Relaxed point defects in BaAg2SnS4 (P3121)

Each is one defect in a periodic cell, named by the atoms that it adds and removes. Nearby atoms may have rearranged, and its site needn't be the most stable one. Unless it was free, the lattice is the bulk crystal's, which may come from another functional.

One interstitial Ba atom (Ag18Ba10S36Sn9, charge +1, atomic moments summing to 0.7 μB), loosely relaxed in r2SCAN:
73
Lattice="9.9336 5.7352 0 0 11.4704 0 0 0 16.5055" pbc="T T T"
S 5.077 14.26 0.828
S 1.653 8.638 0.851
S 8.474 8.595 0.856
Ag 5.467 5.121 1.551
Ag 8.678 10.86 1.699
Ag 2.349 10.714 1.998
S 1.452 1.428 2.722
S 1.314 5.188 2.716
S 8.026 5.251 2.721
S 4.758 10.856 2.705
S 4.738 7.113 2.765
Sn 2.335 7.362 2.776
Sn 5.652 13.08 2.84
Sn 8.989 7.492 2.948
S 8.051 12.865 2.905
Ag 2.788 3.661 3.876
Ag 9.485 15.179 3.871
Ag 6.043 9.234 3.962
S 1.591 8.468 4.763
S 4.842 14.182 4.784
S 8.177 8.511 4.902
Ba 6.216 5.719 5.54
Ba 2.934 11.49 5.562
Ba 9.569 11.535 5.567
S 1.57 3.08 6.278
S 4.837 8.764 6.307
S 8.181 14.527 6.287
Ag 9.577 7.724 7.225
Ag 2.833 7.78 7.212
Ag 6.195 13.503 7.199
S 8.054 10.103 8.142
S 4.784 4.364 8.21
S 1.451 10.053 8.201
Sn 2.384 4.171 8.259
S 7.966 6.311 8.312
Sn 5.657 9.881 8.268
S 4.628 12.059 8.316
Sn 8.986 15.597 8.278
S 1.322 6.326 8.376
Ag 1.882 12.151 9.271
Ag 5.331 6.368 9.445
Ag 8.551 12.121 9.356
S 1.806 2.89 10.199
S 5.149 8.648 10.255
S 8.432 14.356 10.257
Ba 8.447 8.38 10.842
Ba 1.824 8.285 11.049
Ba 5.128 14.03 10.965
S 3.178 11.342 11.683
S 9.857 11.321 11.762
S 6.395 5.63 11.92
Ag 8.262 15.63 12.638
Ag 1.662 4.132 12.652
Ag 4.993 10.031 12.676
Sn 1.862 11.527 13.633
S 7.016 13.292 13.63
S 3.694 3.375 13.698
S 3.697 7.874 13.722
Sn 8.472 11.367 13.699
S 0.304 1.923 13.825
Ag 7.859 6.825 13.781
S 7.075 9.421 13.771
Sn 4.897 5.622 13.939
S 0.38 9.581 13.919
Ag 4.978 12.783 14.832
Ag 1.664 7.307 14.904
S 9.808 11.571 15.696
S 6.705 5.748 15.791
S 3.035 11.626 15.755
Ba 2.01 3.486 16.464
Ba 9.789 5.901 16.475
Ba 5.189 8.815 16.462
Ba 8.096 14.112 16.479

One interstitial Sn atom (Ag18Ba9S36Sn10, charge +4), loosely relaxed in r2SCAN:
73
Lattice="9.9336 5.7352 0 0 11.4704 0 0 0 16.5055" pbc="T T T"
S 2.061 8.492 0.74
S 8.366 8.561 0.691
S 4.622 3.102 1.197
Ag 5.736 5.716 1.3
Ag 8.483 10.837 1.52
Ag 2.007 10.761 1.602
S 1.253 5.048 2.428
S 8.079 12.951 2.632
S 1.459 1.375 2.703
Sn 8.979 7.354 2.654
S 4.716 10.801 2.678
Sn 5.706 12.969 2.745
S 7.937 5.211 2.756
Sn 2.213 7.339 2.776
Sn 3.542 4.056 3.199
S 4.446 6.392 3.296
Ag 6.486 9.65 3.834
Ag 9.575 15.257 3.777
Ag 1.103 3.612 4.409
S 8.467 8.577 4.693
S 4.892 14.17 4.741
S 1.494 8.348 4.771
Ba 2.957 11.322 5.546
Ba 6.494 5.96 5.801
Ba 9.202 11.868 5.77
S 5 8.837 6.194
S 8.193 14.759 6.29
S 1.804 2.734 6.501
Ag 3.094 7.748 7.206
Ag 6.309 13.609 7.259
Ag 9.606 7.837 7.421
S 4.872 4.392 8.191
S 1.406 6.353 8.217
Sn 5.754 9.921 8.222
S 1.55 10.061 8.193
S 8.167 10.088 8.179
S 4.726 12.102 8.224
Sn 2.484 4.218 8.323
Sn 9.088 15.681 8.35
S 8.058 6.377 8.514
Ag 2.044 12.149 9.341
Ag 5.341 6.42 9.419
Ag 8.655 12.106 9.414
S 1.896 2.936 10.243
S 5.173 8.702 10.191
S 8.493 14.362 10.244
Ba 1.9 8.295 10.962
Ba 8.465 8.366 11.015
Ba 5.187 14.047 10.995
S 3.263 11.359 11.731
S 6.548 5.605 11.753
S 9.846 11.388 11.783
Ag 1.78 4.335 12.595
Ag 5.127 10.085 12.59
Ag 8.421 15.798 12.629
S 0.445 1.915 13.513
S 3.807 7.701 13.631
Sn 5.12 5.693 13.653
S 0.549 9.438 13.746
Sn 1.863 11.444 13.654
Sn 8.475 11.527 13.737
S 3.795 3.706 13.784
S 7.151 9.513 13.773
S 7.07 13.484 13.766
Ag 1.781 7.009 14.714
Ag 8.365 7.181 14.734
Ag 5.02 12.72 14.71
S 6.595 5.769 15.578
S 3.129 11.651 15.711
S 9.815 11.669 15.731
Ba 1.616 3.118 16.162
Ba 5.186 9.065 16.231
Ba 8.662 14.728 16.338

One interstitial Sn atom (Ag18Ba9S36Sn10, charge +2), loosely relaxed in r2SCAN:
73
Lattice="9.9336 5.7352 0 0 11.4704 0 0 0 16.5055" pbc="T T T"
Ba 5.059 8.913 0.032
Ba 8.463 14.34 0.088
Ba 2.085 3.286 0.153
S 1.809 8.511 0.781
S 5.262 14.242 0.795
S 8.459 8.462 0.887
Ag 1.74 10.786 1.618
Ag 8.834 10.824 1.615
Ag 5.26 4.981 1.755
S 1.369 5.138 2.749
S 4.586 10.855 2.682
S 7.941 5.18 2.763
S 4.781 7.087 2.808
Sn 2.384 7.332 2.792
Sn 5.688 12.982 2.811
S 1.47 1.377 2.856
S 8.087 12.75 2.903
Sn 9.016 7.322 2.994
Ag 9.441 15.095 3.847
Ag 2.911 3.688 3.904
Ag 6.084 9.371 3.872
S 1.573 8.438 4.743
S 8.153 8.512 4.835
S 4.911 14.122 4.762
Ba 2.938 11.453 5.533
Ba 6.201 5.714 5.561
Ba 9.601 11.506 5.565
S 1.603 3.066 6.305
S 4.851 8.765 6.284
S 8.184 14.524 6.293
Ag 2.844 7.769 7.186
Ag 9.531 7.778 7.186
Ag 6.19 13.498 7.198
S 8.043 10.137 8.122
Sn 5.637 9.904 8.24
S 1.448 10.071 8.208
Sn 2.38 4.154 8.298
S 4.786 4.342 8.266
S 7.953 6.339 8.315
S 4.608 12.076 8.335
Sn 8.981 15.627 8.262
S 1.335 6.326 8.386
Ag 5.234 6.46 9.31
Ag 1.877 12.164 9.3
Ag 8.564 12.154 9.334
S 1.823 2.896 10.276
S 5.148 8.681 10.251
S 8.425 14.383 10.259
Ba 8.463 8.466 10.749
Ba 1.808 8.307 10.986
Ba 5.132 13.961 10.971
S 6.514 5.653 11.838
S 9.827 11.301 11.784
S 3.106 11.358 11.816
Ag 8.35 15.625 12.607
Ag 1.754 4.324 12.708
Ag 5.012 10.117 12.674
Sn 5.026 5.704 13.738
Ag 7.929 6.808 13.667
S 3.71 7.7 13.708
Sn 8.444 11.356 13.73
S 7.1 13.364 13.698
S 3.78 3.657 13.829
S 7.042 9.39 13.777
Sn 1.864 11.373 13.84
S 0.441 9.445 13.89
S 0.347 1.86 14.068
Ag 1.698 7.075 14.878
Ag 5.095 12.728 14.858
S 6.463 5.864 15.724
S 9.801 11.467 15.72
S 3.181 11.623 15.817
Sn 9.149 6.332 16.179

One interstitial Sn atom (Ag18Ba9S36Sn10, charge +3, atomic moments summing to 0.7 μB), loosely relaxed in r2SCAN:
73
Lattice="9.9336 5.7352 0 0 11.4704 0 0 0 16.5055" pbc="T T T"
S 2.013 8.526 0.743
S 8.36 8.529 0.709
S 4.786 2.97 1.06
Ag 5.642 5.49 1.318
Ag 8.444 10.8 1.52
Ag 1.942 10.774 1.63
S 1.118 5.171 2.439
S 4.7 10.775 2.649
S 8.122 12.925 2.634
S 1.459 1.39 2.725
S 7.913 5.177 2.745
Sn 8.986 7.316 2.67
Sn 5.754 12.917 2.727
Sn 2.223 7.331 2.774
Sn 3.697 4.071 3.176
S 4.536 6.611 3.221
Ag 6.427 9.568 3.802
Ag 9.572 15.267 3.781
Ag 1.18 3.691 4.38
S 8.422 8.546 4.688
S 1.522 8.407 4.765
S 5.055 14.061 4.772
Ba 2.989 11.35 5.534
Ba 9.244 11.867 5.704
Ba 6.474 5.936 5.769
S 4.992 8.829 6.223
S 8.217 14.753 6.303
S 1.799 2.744 6.469
Ag 3.057 7.76 7.187
Ag 6.358 13.583 7.298
Ag 9.585 7.849 7.359
S 4.864 4.382 8.177
S 1.395 6.346 8.211
Sn 5.752 9.921 8.239
S 1.566 10.082 8.203
S 8.162 10.109 8.17
Sn 2.473 4.207 8.302
S 4.74 12.107 8.263
Sn 9.105 15.696 8.346
S 8.06 6.389 8.492
Ag 2.05 12.168 9.347
Ag 5.33 6.411 9.399
Ag 8.641 12.15 9.37
S 1.893 2.95 10.243
S 5.184 8.685 10.205
S 8.509 14.39 10.253
Ba 1.89 8.296 10.969
Ba 8.483 8.367 11.017
Ba 5.176 14.056 10.995
S 3.241 11.361 11.748
S 6.538 5.613 11.767
S 9.834 11.387 11.759
Ag 1.765 4.356 12.62
Ag 5.104 10.083 12.605
Ag 8.413 15.823 12.653
S 0.451 1.943 13.558
S 3.785 7.708 13.637
Sn 5.102 5.7 13.661
Sn 1.856 11.46 13.685
Sn 8.465 11.521 13.713
S 7.059 13.483 13.738
S 3.781 3.712 13.796
S 0.535 9.456 13.766
S 7.135 9.512 13.779
Ag 1.765 7.033 14.748
Ag 5.028 12.735 14.738
Ag 8.368 7.17 14.755
S 6.548 5.818 15.6
S 3.138 11.652 15.726
S 9.79 11.656 15.704
Ba 1.631 3.13 16.247
Ba 5.161 9.005 16.277
Ba 8.612 14.714 16.359

One interstitial Sn atom (Ag18Ba9S36Sn10, charge +1, atomic moments summing to 0.7 μB), loosely relaxed in r2SCAN:
73
Lattice="9.9336 5.7352 0 0 11.4704 0 0 0 16.5055" pbc="T T T"
Ba 8.438 14.361 0.049
Ba 2.072 3.232 0.105
S 1.814 8.519 0.785
S 5.236 14.257 0.783
S 8.496 8.522 0.929
Ag 1.64 10.824 1.546
Ag 8.894 10.896 1.602
Ag 5.366 5.027 1.69
S 1.401 5.139 2.737
S 4.617 10.869 2.656
S 7.967 5.21 2.838
S 4.808 7.097 2.801
Sn 2.409 7.336 2.78
Sn 5.707 12.999 2.782
S 1.5 1.375 2.905
S 8.108 12.807 2.902
Sn 9.051 7.355 3.021
Ag 6.101 9.379 3.85
Ag 2.924 3.665 3.887
Ag 9.494 15.121 3.869
S 1.608 8.425 4.748
S 4.936 14.12 4.751
S 8.161 8.547 4.852
Ba 2.956 11.449 5.519
Ba 9.602 11.513 5.549
Ba 6.203 5.729 5.568
S 1.598 3.071 6.286
S 4.864 8.777 6.29
S 8.191 14.521 6.304
Ag 2.871 7.766 7.204
Ag 9.541 7.771 7.19
Ag 6.193 13.501 7.206
S 8.056 10.125 8.122
S 1.465 10.062 8.204
Sn 2.371 4.156 8.281
S 4.775 4.347 8.253
S 7.956 6.338 8.317
Sn 5.652 9.898 8.257
S 4.616 12.068 8.334
Sn 8.998 15.63 8.265
S 1.333 6.332 8.375
Ag 8.556 12.148 9.329
Ag 1.886 12.158 9.294
Ag 5.279 6.409 9.407
S 1.799 2.896 10.243
S 8.417 14.385 10.238
S 5.147 8.675 10.253
Ba 8.443 8.43 10.802
Ba 1.807 8.307 11.023
Ba 5.104 13.995 11.006
S 9.795 11.317 11.766
S 3.092 11.358 11.795
S 6.347 5.607 11.916
Ag 8.281 15.649 12.565
Ag 1.683 4.307 12.69
Ag 4.968 10.079 12.704
Ag 7.871 6.756 13.663
S 3.682 7.778 13.657
Sn 8.443 11.366 13.736
S 7.081 13.35 13.694
S 3.634 3.443 13.753
S 7.052 9.403 13.777
Sn 1.846 11.4 13.82
Sn 4.886 5.61 13.948
S 0.385 9.485 13.863
S 0.306 1.861 14.026
Ag 1.686 7.148 14.845
Ag 5.059 12.721 14.833
S 9.827 11.485 15.705
S 6.756 5.8 15.813
S 3.179 11.557 15.801
Sn 9.24 6.363 16.234
Ba 5.064 8.856 16.483

S in place of one Ag atom (Ag17Ba9S37Sn9, charge +1), loosely relaxed in r2SCAN:
72
Lattice="9.9336 5.7352 0 0 11.4704 0 0 0 16.5055" pbc="T T T"
S 1.891 8.527 0.785
S 8.467 8.546 0.832
S 5.196 14.265 0.789
Ag 5.289 5.037 1.691
Ag 2.074 10.775 1.669
Ag 8.678 10.785 1.704
Sn 9.154 7.242 2.692
S 4.79 10.811 2.694
S 1.597 1.383 2.809
S 1.39 5.165 2.776
S 7.976 5.172 2.794
Sn 2.438 7.335 2.781
S 8.159 12.861 2.825
Sn 5.754 13.008 2.753
S 4.854 7.107 2.872
Ag 3.139 3.749 3.607
Ag 9.542 15.154 3.855
Ag 6.098 9.243 4.096
S 1.642 8.461 4.746
S 4.93 14.078 4.74
S 8.55 8.535 4.767
Ba 2.98 11.396 5.5
Ba 6.177 5.602 5.588
Ba 9.553 11.718 5.564
S 1.681 3.031 6.159
S 9.791 7.776 6.295
S 4.966 8.728 6.336
S 8.179 14.555 6.291
Ag 2.874 7.812 7.173
Ag 6.256 13.464 7.244
S 4.641 4.298 8.156
S 1.427 10.095 8.17
S 8.094 10.159 8.224
S 1.293 6.389 8.326
S 7.87 6.367 8.265
Sn 5.718 9.9 8.314
S 4.628 12.052 8.314
Sn 8.945 15.71 8.273
Sn 2.254 4.2 8.352
Ag 5.408 6.317 9.316
Ag 2.014 12.09 9.393
Ag 8.449 12.235 9.356
S 1.718 2.872 10.24
S 5.096 8.595 10.218
S 8.428 14.457 10.258
Ba 1.781 8.337 11.026
Ba 8.399 8.297 10.963
Ba 5.125 14.042 11.019
S 6.472 5.608 11.8
S 3.182 11.357 11.793
S 9.778 11.361 11.779
Ag 5.041 10.026 12.634
Ag 1.691 4.368 12.715
Ag 8.341 15.842 12.727
S 0.415 1.976 13.694
S 3.728 7.711 13.69
S 7.057 13.45 13.685
S 3.754 3.737 13.801
Sn 5.101 5.734 13.758
S 0.463 9.488 13.835
S 7.086 9.468 13.81
Sn 1.813 11.482 13.758
Sn 8.428 11.467 13.753
Ag 1.702 7.087 14.839
Ag 8.315 7.087 14.828
Ag 5.039 12.837 14.842
S 3.146 11.641 15.746
S 6.429 5.889 15.759
S 9.752 11.614 15.755
Ba 1.823 3.194 16.455
Ba 5.136 8.909 16.471
Ba 8.447 14.629 16.483

S in place of one Ba atom (Ag18Ba8S37Sn9, charge -2), relaxed in r2SCAN:
72
Lattice="9.9336 5.7352 0 0 11.4704 0 0 0 16.5055" pbc="T T T"
Ba 8.443 14.609 0.034
S 8.404 8.579 0.732
S 1.835 8.541 0.801
S 5.144 14.306 0.82
Ag 8.761 10.839 1.611
Ag 5.495 5.073 1.8
Ag 2.129 10.715 1.887
S 4.757 10.802 2.463
S 1.38 5.055 2.572
S 8.074 5.14 2.605
S 1.457 1.411 2.707
Sn 9.013 7.37 2.72
Sn 2.329 7.237 2.759
S 8.087 12.854 2.786
Sn 5.684 12.991 2.784
S 4.758 7.194 2.864
Ag 2.588 3.39 3.99
Ag 9.347 15.109 4.041
Ag 5.346 9.321 4.361
S 4.971 3.048 4.5
S 8.091 8.415 4.641
S 1.464 8.237 4.722
Ba 6.505 5.663 5.457
Ba 9.311 11.445 5.542
S 5.809 11.316 5.717
S 1.467 3.243 6.281
S 8.097 14.461 6.359
S 5.035 8.198 6.557
Ag 5.353 13.528 6.772
Ag 9.403 7.784 6.975
Ag 2.631 8.101 7.018
Sn 5.791 10.07 7.979
S 4.761 4.299 8.153
S 1.458 10.083 8.237
Sn 2.335 4.235 8.256
S 8.04 6.311 8.332
S 8.195 10.042 8.29
Sn 9.012 15.569 8.263
S 1.398 6.427 8.427
S 4.838 12.177 8.738
Ag 5.403 6.538 9.019
Ag 2.225 12.174 9.196
Ag 8.732 12.113 9.44
S 5.122 8.74 10.024
S 1.803 2.919 10.197
S 8.426 14.39 10.276
Ba 8.402 8.32 10.945
Ba 1.861 8.385 10.953
Ba 5.151 14.158 11.083
S 6.441 5.678 11.767
S 3.208 11.371 11.802
S 9.832 11.362 11.816
Ag 5.09 9.89 12.393
Ag 1.713 4.198 12.605
Ag 8.316 15.854 12.651
S 0.417 1.954 13.662
S 3.738 7.741 13.665
Sn 1.839 11.472 13.748
Sn 8.429 11.483 13.741
S 7.053 13.467 13.725
S 3.758 3.772 13.848
Sn 5.106 5.763 13.753
S 0.434 9.512 13.804
S 7.068 9.498 13.781
Ag 1.694 7.221 14.857
Ag 8.316 7.152 14.862
Ag 5.025 12.922 14.939
S 6.431 5.882 15.745
S 3.147 11.608 15.743
S 9.78 11.632 15.712
Ba 1.806 3.126 16.497
Ba 5.123 8.888 16.451

S in place of one Ba atom (Ag18Ba8S37Sn9, charge -4), loosely relaxed in r2SCAN:
72
Lattice="9.9336 5.7352 0 0 11.4704 0 0 0 16.5055" pbc="T T T"
Ba 5.128 8.917 0.104
Ba 8.43 14.619 0.116
S 5.24 14.377 0.58
S 1.89 8.493 0.826
S 8.273 8.768 0.761
Ag 9.188 10.923 1.675
Ag 5.359 4.98 1.806
Ag 2.123 10.634 1.999
Sn 5.695 12.477 2.299
S 1.355 1.471 2.391
S 1.632 4.866 2.6
S 8.063 5.191 2.632
Sn 8.933 7.433 2.64
Sn 2.395 7.113 2.747
S 8.208 12.9 2.744
S 4.816 7.122 2.814
S 3.972 10.894 3.771
Ag 9.372 15.065 3.979
S 5.252 14.311 4.083
Ag 2.747 2.737 4.17
Ag 5.756 9.293 4.346
S 1.425 8.009 4.713
S 8.108 8.445 4.659
S 2.801 11.474 5.391
Ba 9.285 11.5 5.448
Ba 6.356 5.542 5.452
S 1.41 3.425 6.24
Ag 4.796 13.095 6.176
S 8.171 14.52 6.34
Ag 2.649 9.21 6.577
S 5.006 8.306 6.673
Ag 9.542 7.752 7.053
S 4.76 4.343 8.157
Sn 2.347 4.376 8.226
S 8.125 10.063 8.225
S 8.036 6.342 8.31
Sn 5.718 9.87 8.325
Sn 8.988 15.585 8.292
S 1.515 6.588 8.383
S 4.956 12.137 8.468
S 1.421 10.077 8.592
Ag 2.44 12.268 9.014
Ag 5.29 6.472 9.205
Ag 9.047 12.076 9.305
S 1.822 2.938 10.1
S 8.371 14.3 10.24
S 5.219 8.65 10.352
Ba 8.505 8.306 10.926
Ba 5.202 14.116 10.926
Ba 1.909 8.27 11.082
S 6.629 5.661 11.766
S 9.907 11.328 11.769
S 3.219 11.418 11.791
Ag 1.857 4.226 12.493
Ag 8.426 15.671 12.582
Ag 5.119 10.196 12.656
S 7.137 13.436 13.632
S 0.538 2 13.686
S 3.911 3.813 13.696
Sn 5.289 5.797 13.739
S 3.881 7.763 13.724
Sn 8.534 11.483 13.72
S 7.157 9.516 13.766
Sn 1.909 11.482 13.786
S 0.526 9.509 13.851
Ag 1.839 7.254 14.919
Ag 5.111 12.939 14.903
Ag 8.454 7.314 14.969
S 6.582 5.952 15.734
S 9.905 11.629 15.665
S 3.249 11.58 15.763
Ba 2.065 3.233 16.414

S in place of one Ba atom (Ag18Ba8S37Sn9, charge -3, atomic moments summing to 0.8 μB), loosely relaxed in r2SCAN:
72
Lattice="9.9336 5.7352 0 0 11.4704 0 0 0 16.5055" pbc="T T T"
Ba 1.802 3.138 0.005
Ba 5.097 8.878 -0.001
Ba 8.413 14.599 0.032
S 8.389 8.56 0.727
S 1.813 8.527 0.803
S 5.148 14.25 0.77
Ag 8.651 10.792 1.666
Ag 5.282 4.992 1.761
Ag 2.096 10.705 1.856
S 4.726 10.805 2.48
S 1.301 5.063 2.578
S 8.028 5.128 2.606
S 1.465 1.4 2.688
Sn 9.018 7.327 2.698
S 4.74 7.104 2.806
Sn 2.324 7.22 2.763
S 8.07 12.863 2.766
Sn 5.657 12.983 2.796
Ag 2.64 3.475 3.914
Ag 9.431 15.134 3.969
Ag 5.692 9.321 4.277
S 4.959 3.026 4.512
S 8.139 8.365 4.644
S 1.5 8.233 4.738
Ba 6.43 5.684 5.462
Ba 9.385 11.438 5.563
S 6.218 11.365 5.746
S 1.514 3.221 6.262
S 8.141 14.536 6.335
S 5.025 8.26 6.537
Ag 5.765 13.6 6.905
Ag 9.471 7.784 7.049
Ag 2.671 8.001 7.085
Sn 5.818 10.114 7.937
Sn 2.328 4.236 8.246
S 4.75 4.367 8.191
S 1.475 10.08 8.248
S 8.011 6.327 8.334
Sn 9.027 15.618 8.278
S 1.332 6.411 8.426
S 8.217 10.011 8.373
S 4.743 12.173 8.684
Ag 5.177 6.609 9.02
Ag 2.122 12.202 9.199
Ag 8.649 12.149 9.411
S 5.145 8.797 10.048
S 1.794 2.938 10.203
S 8.414 14.409 10.271
Ba 1.88 8.377 10.937
Ba 8.357 8.299 10.975
Ba 5.128 14.131 11.019
S 6.438 5.658 11.773
S 3.165 11.385 11.787
S 9.808 11.376 11.819
Ag 5.07 9.961 12.419
Ag 1.713 4.256 12.609
Ag 8.307 15.86 12.675
S 0.412 1.97 13.684
S 3.721 7.724 13.68
Sn 1.818 11.47 13.745
Sn 8.412 11.478 13.747
S 7.028 13.453 13.7
S 3.752 3.761 13.827
Sn 5.106 5.751 13.753
S 0.429 9.494 13.796
S 7.033 9.505 13.811
Ag 8.302 7.132 14.842
Ag 1.69 7.162 14.864
Ag 5.006 12.861 14.899
S 6.431 5.876 15.742
S 3.115 11.598 15.745
S 9.757 11.613 15.722

S in place of one Sn atom (Ag18Ba9S37Sn8, charge +2), loosely relaxed in r2SCAN:
72
Lattice="9.9336 5.7352 0 0 11.4704 0 0 0 16.5055" pbc="T T T"
Ba 1.792 3.228 0.065
Ba 5.207 8.785 0.059
Ba 8.455 14.608 0.104
S 1.914 8.528 0.742
S 8.516 8.526 0.739
S 5.138 14.205 0.749
Ag 5.306 5.005 1.613
Ag 8.588 10.756 1.691
Ag 1.884 10.694 1.783
S 4.642 10.837 2.636
S 1.334 5.138 2.695
S 7.963 5.127 2.696
Sn 9.026 7.288 2.746
S 1.497 1.362 2.789
S 4.805 7.043 2.82
Sn 2.408 7.292 2.752
S 8.095 12.821 2.835
Sn 5.696 12.99 2.767
Ag 2.887 3.679 3.841
Ag 6.168 9.36 3.815
Ag 9.488 15.126 3.86
S 1.609 8.423 4.707
S 8.23 8.422 4.697
S 4.909 14.122 4.723
Ba 6.276 5.744 5.508
Ba 2.98 11.484 5.508
Ba 9.569 11.475 5.505
S 1.609 3.07 6.279
S 4.908 8.832 6.263
S 8.229 14.53 6.302
Ag 2.886 7.801 7.122
Ag 9.51 7.811 7.129
Ag 6.177 13.579 7.172
S 4.808 4.408 8.193
Sn 5.692 9.941 8.235
S 1.51 10.091 8.227
S 8.095 10.097 8.174
Sn 2.407 4.177 8.252
S 1.358 6.348 8.309
S 7.995 6.355 8.321
Sn 9.035 15.648 8.261
S 4.668 12.114 8.38
Ag 1.901 12.234 9.219
Ag 8.62 12.15 9.323
Ag 5.347 6.431 9.41
S 5.099 8.706 10.232
S 1.89 2.93 10.256
S 8.512 14.39 10.257
Ba 1.81 8.242 10.932
Ba 8.462 8.34 10.898
Ba 5.22 14.156 10.948
S 6.618 5.618 11.805
S 9.797 11.311 11.781
S 2.976 11.352 12.092
Ag 1.772 4.397 12.645
Ag 4.913 9.807 12.603
Ag 8.422 15.575 12.681
S 0.597 1.71 13.636
Sn 5.226 5.731 13.745
S 3.765 7.668 13.703
S 1.802 11.464 13.746
S 7.085 13.469 13.706
S 3.789 3.778 13.795
S 7.083 9.493 13.807
S 0.66 9.733 13.833
Sn 8.45 11.482 13.753
Ag 8.363 7.355 14.771
Ag 1.795 6.98 14.886
Ag 4.904 13.05 14.884
S 2.909 11.628 15.448
S 6.582 5.868 15.709
S 9.764 11.653 15.75

S in place of one Sn atom (Ag18Ba9S37Sn8, charge +1, atomic moments summing to 0.7 μB), relaxed in r2SCAN:
72
Lattice="9.9336 5.7352 0 0 11.4704 0 0 0 16.5055" pbc="T T T"
Ba 5.167 8.8 0.019
Ba 8.439 14.653 0.079
S 5.118 14.174 0.716
S 1.9 8.526 0.75
S 8.446 8.544 0.777
Ag 5.239 4.962 1.629
Ag 8.577 10.781 1.68
Ag 1.862 10.686 1.782
S 4.631 10.841 2.647
S 1.34 5.125 2.677
S 7.943 5.138 2.71
Sn 2.403 7.284 2.748
Sn 5.689 12.999 2.743
S 1.474 1.356 2.766
S 4.801 7.038 2.803
Sn 9 7.304 2.757
S 8.093 12.849 2.819
Ag 2.908 3.661 3.796
Ag 6.185 9.373 3.795
Ag 9.505 15.143 3.839
S 1.619 8.426 4.704
S 8.234 8.429 4.726
S 4.924 14.132 4.709
Ba 6.29 5.749 5.518
Ba 2.982 11.482 5.509
Ba 9.597 11.471 5.498
S 1.636 3.061 6.27
S 4.926 8.816 6.275
S 8.242 14.547 6.291
Ag 2.907 7.796 7.132
Ag 9.552 7.813 7.168
Ag 6.226 13.54 7.189
S 4.834 4.378 8.198
S 1.518 10.111 8.215
S 8.12 10.106 8.199
Sn 2.431 4.154 8.256
S 1.38 6.327 8.292
S 8.014 6.366 8.339
Sn 5.716 9.918 8.254
Sn 9.046 15.654 8.265
S 4.683 12.093 8.376
Ag 1.914 12.225 9.276
Ag 8.572 12.192 9.316
Ag 5.38 6.407 9.411
S 1.903 2.94 10.266
S 5.153 8.686 10.252
S 8.516 14.415 10.258
Ba 1.863 8.198 10.926
Ba 8.483 8.355 11.02
Ba 5.226 14.125 10.976
S 6.612 5.594 11.817
S 9.777 11.404 11.783
S 3.026 11.224 12.002
Ag 5.012 9.952 12.63
Ag 1.653 4.393 12.773
Ag 8.489 15.766 12.763
S 0.342 2.222 13.693
Sn 5.194 5.69 13.746
S 3.783 7.644 13.66
S 1.835 11.344 13.667
S 7.067 13.514 13.736
S 3.772 3.75 13.768
S 0.715 9.56 13.797
Sn 8.426 11.52 13.761
S 7.047 9.552 13.874
Ag 1.781 6.991 14.816
Ag 8.335 7.175 14.805
Ag 4.926 12.896 14.799
S 2.981 11.518 15.369
S 6.524 5.845 15.738
S 9.761 11.698 15.746
Ba 1.737 3.169 16.463

Ag in place of one S atom (Ag19Ba9S35Sn9, charge +1), loosely relaxed in r2SCAN:
72
Lattice="9.9336 5.7352 0 0 11.4704 0 0 0 16.5055" pbc="T T T"
Ba 2.153 3.133 0.05
Ba 4.815 8.895 0.058
Ba 8.405 14.665 0.099
S 1.705 8.538 0.816
S 5.244 14.276 0.79
Ag 8.905 10.923 1.58
Ag 1.804 10.799 1.714
Ag 5.348 5.022 1.777
Sn 8.903 7.637 2.361
S 8.01 5.325 2.559
S 1.376 1.46 2.74
S 1.342 5.127 2.704
S 4.581 10.897 2.715
S 4.723 7.119 2.806
Sn 2.327 7.319 2.809
Sn 5.696 13.031 2.799
S 8.092 12.849 2.887
Ag 2.795 3.549 3.846
Ag 9.475 15.288 3.778
Ag 6.148 9.469 3.867
S 8.258 8.526 4.55
S 1.522 8.464 4.738
S 4.912 14.192 4.731
Ba 6.357 5.817 5.445
Ba 2.918 11.522 5.525
Ba 9.55 11.479 5.534
S 1.592 3.074 6.284
S 4.915 8.805 6.29
S 8.234 14.589 6.259
Ag 9.434 7.853 7.042
Ag 6.217 13.575 7.147
Ag 2.895 7.801 7.167
S 4.815 4.375 8.197
S 1.511 10.096 8.211
S 8.12 10.097 8.21
Sn 9.037 15.666 8.248
Sn 2.412 4.151 8.27
S 1.372 6.332 8.339
S 7.992 6.375 8.302
Sn 5.713 9.912 8.267
S 4.699 12.099 8.326
Ag 5.308 6.444 9.339
Ag 8.615 12.182 9.326
Ag 2.068 12.117 9.409
S 8.488 14.418 10.245
S 1.878 2.905 10.262
S 5.21 8.674 10.278
Ba 1.847 8.298 10.965
Ba 8.514 8.288 10.953
Ba 5.187 14.049 10.969
S 6.547 5.643 11.839
S 3.282 11.292 11.846
S 9.805 11.28 11.812
Ag 1.77 4.303 12.705
Ag 8.388 15.768 12.68
Ag 5.067 9.866 12.807
S 3.664 7.655 13.693
S 0.484 1.906 13.783
S 3.851 3.709 13.803
Sn 5.129 5.744 13.77
S 0.489 9.436 13.848
Sn 1.89 11.405 13.78
Sn 8.448 11.426 13.765
S 7.113 13.417 13.753
S 7.159 9.402 14.058
Ag 8.432 6.587 14.609
Ag 5.1 12.733 14.878
Ag 1.673 7.126 14.997
S 6.441 5.957 15.785
S 9.826 11.321 15.752
S 3.191 11.578 15.79
Ag 8.411 8.735 16.388
